Relaxed structures from a DFT study of the fcc Cu(111) / one sheet of 2H-TaS2 / fcc Cu(111) junction

They can include metastable forms and reference structures, such as a clean host or a free molecule. Learned potentials proposed many of the starting structures, and made any amorphous part.

The stack (Cu118S14Ta7), relaxed in r2SCAN+rVV10 under constraints:
139
Lattice="8.7578 0 0 -4.3789 7.5844 0 0 0 37" pbc="T T F"
Cu 2.919 0 6.5
Cu 7.298 0 6.5
Cu 0.73 1.264 6.5
Cu 5.109 1.264 6.5
Cu -1.46 2.528 6.5
Cu 2.919 2.528 6.5
Cu 0.73 3.792 6.5
Cu 5.109 3.792 6.5
Cu -1.46 5.056 6.5
Cu 2.919 5.056 6.5
Cu -3.649 6.32 6.5
Cu 0.73 6.32 6.5
Cu 1.46 0 8.55
Cu 5.839 0 8.55
Cu -0.73 1.264 8.55
Cu 3.649 1.264 8.55
Cu 1.46 2.528 8.55
Cu 5.839 2.528 8.55
Cu -0.73 3.792 8.55
Cu 3.649 3.792 8.55
Cu -2.919 5.056 8.55
Cu 1.46 5.056 8.55
Cu -0.73 6.32 8.55
Cu 3.649 6.32 8.55
Cu 4.386 0.002 10.591
Cu 2.203 1.264 10.594
Cu 6.581 1.264 10.584
Cu 0.019 2.533 10.6
Cu 4.385 2.525 10.592
Cu -2.18 3.782 10.602
Cu 2.198 3.795 10.588
Cu 0 5.061 10.601
Cu 4.379 5.051 10.592
Cu -2.182 6.316 10.588
Cu 2.199 6.33 10.592
Cu -4.359 7.579 10.592
Cu 7.352 0.001 12.645
Cu 0.743 1.243 12.64
Cu 5.148 1.276 12.639
Cu 2.918 2.542 12.646
Cu 5.106 3.806 12.642
Cu 0.765 6.332 12.636
Cu 5.106 6.284 12.649
Cu -1.443 7.566 12.639
Cu -1.411 2.527 12.66
Cu 0.732 3.817 12.657
Cu -1.456 5.031 12.661
Cu 2.912 5.091 12.652
Cu 5.928 0.019 14.63
Cu 3.673 1.267 14.619
Cu 1.407 2.496 14.621
Cu 5.866 2.6 14.614
Cu 3.605 3.85 14.632
Cu -0.657 6.288 14.618
Cu -2.914 7.515 14.623
Cu -0.722 1.255 14.697
Cu 1.454 5.043 14.696
Cu -2.889 5.061 14.7
S 6.847 0.162 16.736
S 6.19 3.389 16.721
S -0.015 5.624 16.724
S -3.195 6.697 16.729
S 3.715 1.244 16.828
S 0.619 2.345 16.75
S 3.113 4.521 16.75
Ta 1.828 0.9 18.348
Ta 7.477 1.979 18.306
Ta 4.335 3.063 18.337
Ta 1.222 4.154 18.319
Ta -1.906 5.223 18.259
Ta 3.709 6.327 18.314
Ta 0.613 7.392 18.35
S 6.223 3.451 19.84
S -3.139 6.636 19.845
S 6.87 0.198 19.933
S 3.713 1.246 19.937
S 0.576 2.359 19.917
S 3.102 4.529 19.896
S -0.065 5.564 19.867
Cu 8.113 0.009 22.106
Cu 3.764 0.056 22.104
Cu 1.554 1.301 22.059
Cu 6.006 1.261 22.145
Cu 3.8 2.496 22.069
Cu -0.548 2.573 22.075
Cu 1.618 3.819 22.084
Cu 6.014 3.783 22.07
Cu 3.758 5.021 22.083
Cu -0.565 5.137 22.076
Cu -2.838 6.357 22.07
Cu 1.589 6.351 22.17
Cu 2.301 0.026 24.104
Cu 0.128 1.276 24.116
Cu 4.525 1.286 24.142
Cu 2.327 2.543 24.109
Cu 6.728 2.551 24.119
Cu 0.135 3.831 24.108
Cu 4.525 3.795 24.095
Cu -2.06 5.086 24.083
Cu 2.317 5.067 24.144
Cu 4.492 6.322 24.107
Cu 0.116 6.364 24.141
Cu 6.701 0.014 24.178
Cu 0.862 0.015 26.167
Cu 5.241 0.022 26.193
Cu 3.053 1.283 26.169
Cu 7.438 1.289 26.183
Cu 0.865 2.55 26.162
Cu 5.252 2.553 26.173
Cu -1.325 3.82 26.165
Cu 3.061 3.809 26.171
Cu 0.859 5.079 26.177
Cu 5.246 5.074 26.159
Cu -1.335 6.342 26.168
Cu 3.058 6.334 26.187
Cu 3.79 0.02 28.219
Cu 8.169 0.02 28.219
Cu 1.6 1.284 28.219
Cu 5.979 1.284 28.219
Cu -0.589 2.548 28.219
Cu 3.79 2.548 28.219
Cu 1.6 3.812 28.219
Cu 5.979 3.812 28.219
Cu -0.589 5.076 28.219
Cu 3.79 5.076 28.219
Cu -2.779 6.34 28.219
Cu 1.6 6.34 28.219
Cu 2.33 0.02 30.269
Cu 6.709 0.02 30.269
Cu 0.141 1.284 30.269
Cu 4.52 1.284 30.269
Cu 2.33 2.548 30.269
Cu 6.709 2.548 30.269
Cu 0.141 3.812 30.269
Cu 4.52 3.812 30.269
Cu -2.049 5.076 30.269
Cu 2.33 5.076 30.269
Cu 0.141 6.34 30.269
Cu 4.52 6.34 30.269

The stack (Cu118S14Ta7), relaxed in r2SCAN+rVV10 under constraints:
139
Lattice="8.7578 0 0 -4.3789 7.5844 0 0 0 37" pbc="T T F"
Cu 2.919 0 6.5
Cu 7.298 0 6.5
Cu 0.73 1.264 6.5
Cu 5.109 1.264 6.5
Cu -1.46 2.528 6.5
Cu 2.919 2.528 6.5
Cu 0.73 3.792 6.5
Cu 5.109 3.792 6.5
Cu -1.46 5.056 6.5
Cu 2.919 5.056 6.5
Cu -3.649 6.32 6.5
Cu 0.73 6.32 6.5
Cu 1.46 0 8.55
Cu 5.839 0 8.55
Cu -0.73 1.264 8.55
Cu 3.649 1.264 8.55
Cu 1.46 2.528 8.55
Cu 5.839 2.528 8.55
Cu -0.73 3.792 8.55
Cu 3.649 3.792 8.55
Cu -2.919 5.056 8.55
Cu 1.46 5.056 8.55
Cu -0.73 6.32 8.55
Cu 3.649 6.32 8.55
Cu 4.386 0.006 10.59
Cu 2.194 1.265 10.594
Cu 6.583 1.262 10.591
Cu 0.013 2.528 10.595
Cu 4.389 2.528 10.591
Cu -2.173 3.794 10.6
Cu 2.196 3.788 10.594
Cu 4.385 5.048 10.599
Cu 0.006 5.058 10.592
Cu -2.187 6.325 10.6
Cu 2.193 6.316 10.589
Cu -4.371 7.581 10.593
Cu 2.956 0.018 12.642
Cu 0.745 1.248 12.649
Cu 5.154 1.255 12.645
Cu -1.442 2.501 12.644
Cu 2.945 2.538 12.648
Cu 0.728 3.8 12.649
Cu 2.906 5.068 12.642
Cu 0.74 6.354 12.643
Cu 2.909 7.565 12.644
Cu 5.135 3.782 12.653
Cu -1.443 5.074 12.652
Cu 5.107 6.314 12.652
Cu 8.031 1.193 14.641
Cu 3.726 1.295 14.639
Cu 1.471 2.527 14.64
Cu 1.416 5.098 14.639
Cu 5.849 2.5 14.682
Cu -0.771 3.753 14.663
Cu 3.653 3.861 14.661
Cu -2.904 5.059 14.69
Cu -0.684 6.337 14.677
Cu 3.635 6.339 14.678
Cu -2.843 7.557 14.66
S 7.713 0.389 16.783
S 4.555 1.436 16.786
S -1.679 3.61 16.807
S 3.952 4.697 16.809
S 0.845 5.764 16.781
S -2.3 6.867 16.812
S 1.452 2.529 16.855
Ta 0.807 0.71 18.378
Ta 6.433 1.791 18.377
Ta 3.348 2.882 18.377
Ta 0.197 3.997 18.374
Ta 5.83 5.059 18.376
Ta 2.701 6.168 18.376
Ta -0.401 7.212 18.377
S 1.451 2.531 19.897
S -1.676 3.612 19.943
S 3.952 4.697 19.943
S -2.301 6.865 19.946
S 7.711 0.386 19.971
S 4.556 1.439 19.97
S 0.845 5.763 19.968
Cu 8.007 1.208 22.107
Cu 3.705 1.299 22.108
Cu 1.45 2.538 22.111
Cu 5.827 2.518 22.074
Cu -0.795 3.764 22.096
Cu 3.633 3.872 22.096
Cu 1.396 5.111 22.107
Cu 5.828 5.07 22.094
Cu -0.719 6.342 22.078
Cu 3.618 6.348 22.075
Cu -2.868 7.568 22.097
Cu 0.006 0.007 24.111
Cu 4.388 0.001 24.096
Cu 2.202 1.272 24.1
Cu 6.538 1.263 24.094
Cu -0.025 2.521 24.101
Cu 4.364 2.557 24.11
Cu 2.169 3.825 24.099
Cu 6.534 3.789 24.124
Cu -0.024 5.055 24.112
Cu 4.366 5.097 24.124
Cu -2.177 6.319 24.126
Cu 2.175 6.355 24.094
Cu 2.914 0.013 26.164
Cu 7.294 0.018 26.154
Cu 0.73 1.279 26.159
Cu 5.098 1.278 26.152
Cu -1.465 2.54 26.165
Cu 2.908 2.546 26.157
Cu 0.723 3.8 26.157
Cu 5.094 3.808 26.168
Cu -1.464 5.061 26.169
Cu 2.912 5.071 26.164
Cu -3.648 6.339 26.17
Cu 0.727 6.33 26.152
Cu 1.462 0.013 28.205
Cu 5.841 0.013 28.205
Cu -0.728 1.277 28.205
Cu 3.651 1.277 28.205
Cu 1.462 2.541 28.205
Cu 5.841 2.541 28.205
Cu -0.728 3.805 28.205
Cu 3.651 3.805 28.205
Cu -2.917 5.069 28.205
Cu 1.462 5.069 28.205
Cu -0.728 6.333 28.205
Cu 3.651 6.333 28.205
Cu 0.002 0.013 30.255
Cu 4.381 0.013 30.255
Cu 2.192 1.277 30.255
Cu 6.57 1.277 30.255
Cu 0.002 2.541 30.255
Cu 4.381 2.541 30.255
Cu -2.187 3.805 30.255
Cu 2.192 3.805 30.255
Cu 0.002 5.069 30.255
Cu 4.381 5.069 30.255
Cu -2.187 6.333 30.255
Cu 2.192 6.333 30.255

One of the parted halves (Cu60S14Ta7), relaxed in r2SCAN+rVV10 with the first 24 atoms held:
81
Lattice="8.7578 0 0 -4.3789 7.5844 0 0 0 37" pbc="T T F"
Cu 2.919 0 6.5
Cu 7.298 0 6.5
Cu 0.73 1.264 6.5
Cu 5.109 1.264 6.5
Cu -1.46 2.528 6.5
Cu 2.919 2.528 6.5
Cu 0.73 3.792 6.5
Cu 5.109 3.792 6.5
Cu -1.46 5.056 6.5
Cu 2.919 5.056 6.5
Cu -3.649 6.32 6.5
Cu 0.73 6.32 6.5
Cu 1.46 0 8.55
Cu 5.839 0 8.55
Cu -0.73 1.264 8.55
Cu 3.649 1.264 8.55
Cu 1.46 2.528 8.55
Cu 5.839 2.528 8.55
Cu -0.73 3.792 8.55
Cu 3.649 3.792 8.55
Cu -2.919 5.056 8.55
Cu 1.46 5.056 8.55
Cu -0.73 6.32 8.55
Cu 3.649 6.32 8.55
Cu 0.001 0.004 10.595
Cu 4.387 0 10.588
Cu 2.19 1.268 10.596
Cu 6.575 1.266 10.59
Cu 0.006 2.531 10.604
Cu 4.382 2.524 10.59
Cu -2.175 3.792 10.595
Cu 2.192 3.787 10.6
Cu 0.012 5.054 10.6
Cu 4.383 5.05 10.594
Cu -2.18 6.322 10.595
Cu 2.192 6.314 10.593
Cu 2.94 0.021 12.636
Cu 5.122 1.261 12.639
Cu 5.132 3.773 12.632
Cu -1.447 5.052 12.649
Cu 2.919 5.057 12.648
Cu -3.64 6.322 12.623
Cu 2.908 7.578 12.638
Cu 0.747 1.266 12.657
Cu 2.947 2.538 12.659
Cu 7.31 2.505 12.659
Cu 0.738 3.792 12.677
Cu 0.719 6.332 12.656
Cu 5.816 5.039 14.637
Cu 3.661 6.348 14.648
Cu 5.826 0.005 14.711
Cu -0.689 1.218 14.68
Cu 3.685 1.281 14.703
Cu 1.512 2.533 14.675
Cu 5.847 2.501 14.7
Cu -0.751 3.751 14.673
Cu 3.672 3.844 14.673
Cu 1.436 5.096 14.673
Cu -0.77 6.31 14.685
Cu -2.874 7.564 14.654
S 8.158 0.248 16.804
S 5.049 1.329 16.766
S 4.427 4.56 16.792
S -1.831 6.765 16.786
S 1.891 2.422 16.879
S -1.177 3.511 16.867
S 1.299 5.63 16.86
Ta 3.184 0.968 18.392
Ta 0.026 2.026 18.435
Ta 5.678 3.125 18.388
Ta 2.576 4.218 18.43
Ta -0.596 5.333 18.42
Ta 5.046 6.38 18.38
Ta 1.908 7.471 18.388
S 8.164 0.212 19.932
S 5.049 1.33 19.924
S 1.922 2.405 19.943
S -1.214 3.503 19.94
S 4.449 4.583 19.932
S 1.293 5.663 19.939
S -1.857 6.764 19.929

One of the parted halves (Cu60), relaxed in r2SCAN+rVV10 with the first 24 atoms held:
60
Lattice="8.7578 0 0 -4.3789 7.5844 0 0 0 37" pbc="T T F"
Cu 4.258 0.142 28.352
Cu 8.637 0.142 28.352
Cu 2.069 1.406 28.352
Cu 6.448 1.406 28.352
Cu -0.121 2.67 28.352
Cu 4.258 2.67 28.352
Cu 2.069 3.934 28.352
Cu 6.448 3.934 28.352
Cu -0.121 5.198 28.352
Cu 4.258 5.198 28.352
Cu -2.31 6.462 28.352
Cu 2.069 6.462 28.352
Cu 2.799 0.142 30.401
Cu 7.178 0.142 30.401
Cu 0.609 1.406 30.401
Cu 4.988 1.406 30.401
Cu 2.799 2.67 30.401
Cu 7.178 2.67 30.401
Cu 0.609 3.934 30.401
Cu 4.988 3.934 30.401
Cu -1.58 5.198 30.401
Cu 2.799 5.198 30.401
Cu 0.609 6.462 30.401
Cu 4.988 6.462 30.401
Cu 4.26 0.142 22.223
Cu 8.639 0.142 22.223
Cu 2.069 1.406 22.221
Cu 6.449 1.406 22.225
Cu -0.12 2.671 22.223
Cu 4.259 2.67 22.224
Cu 2.07 3.933 22.224
Cu 6.45 3.935 22.223
Cu -0.119 5.199 22.223
Cu 4.26 5.198 22.224
Cu -2.309 6.463 22.223
Cu 2.071 6.462 22.225
Cu 2.791 0.143 24.257
Cu 7.172 0.142 24.259
Cu 0.602 1.407 24.258
Cu 4.982 1.406 24.259
Cu 2.792 2.67 24.258
Cu 7.172 2.671 24.259
Cu 0.603 3.935 24.258
Cu 4.983 3.934 24.258
Cu -1.586 5.199 24.258
Cu 2.793 5.198 24.259
Cu 0.603 6.463 24.259
Cu 4.982 6.463 24.258
Cu 1.336 0.142 26.305
Cu 5.715 0.142 26.306
Cu 3.525 1.406 26.305
Cu 7.904 1.406 26.305
Cu 1.336 2.67 26.305
Cu 5.715 2.67 26.306
Cu -0.854 3.934 26.305
Cu 3.526 3.934 26.305
Cu 1.336 5.198 26.306
Cu 5.715 5.198 26.305
Cu -0.854 6.463 26.305
Cu 3.526 6.462 26.306
